Relaxed crystal structures

Sc4Pt3Ag (R-3m), relaxed in r2SCAN:
{"group": "R-3m", "cell": {"a": 4.679, "c": 22.976}, "sites": [["Sc", "6c", 0, 0, 0.1222], ["Sc", "6c", 0, 0, 0.3722], ["Pt", "3a", 0, 0, 0], ["Pt", "6c", 0, 0, 0.2472], ["Ag", "3b", 0, 0, 0.5]]}

Sr4Pt3Ag (Pmm2), relaxed in r2SCAN:
{"group": "Pmm2", "cell": {"a": 4.248, "b": 4.559, "c": 11.3}, "sites": [["Sr", "1a", 0, 0, 0], ["Sr", "1b", 0, 0.5, 0.2947], ["Sr", "1c", 0.5, 0, 0.5064], ["Sr", "1d", 0.5, 0.5, 0.7718], ["Pt", "1a", 0, 0, 0.719], ["Pt", "1b", 0, 0.5, 0.5691], ["Pt", "1c", 0.5, 0, 0.2165], ["Ag", "1d", 0.5, 0.5, 0.0757]]}

Sc5Pt4Hg (P4/mmm), relaxed in r2SCAN:
{"group": "P4/mmm", "cell": {"a": 3.302, "c": 16.905}, "sites": [["Sc", "1a", 0, 0, 0], ["Sc", "2g", 0, 0, 0.1927], ["Sc", "2g", 0, 0, 0.3847], ["Pt", "2h", 0.5, 0.5, 0.0971], ["Pt", "2h", 0.5, 0.5, 0.2917], ["Hg", "1d", 0.5, 0.5, 0.5]]}

Sc5Pt4Hg (R-3m), relaxed in r2SCAN:
{"group": "R-3m", "cell": {"a": 4.699, "c": 28.855}, "sites": [["Hg", "3a", 0, 0, 0], ["Sc", "6c", 0, 0, 0.1033], ["Pt", "6c", 0, 0, 0.1994], ["Sc", "6c", 0, 0, 0.2962], ["Pt", "6c", 0, 0, 0.3987], ["Sc", "3b", 0, 0, 0.5]]}
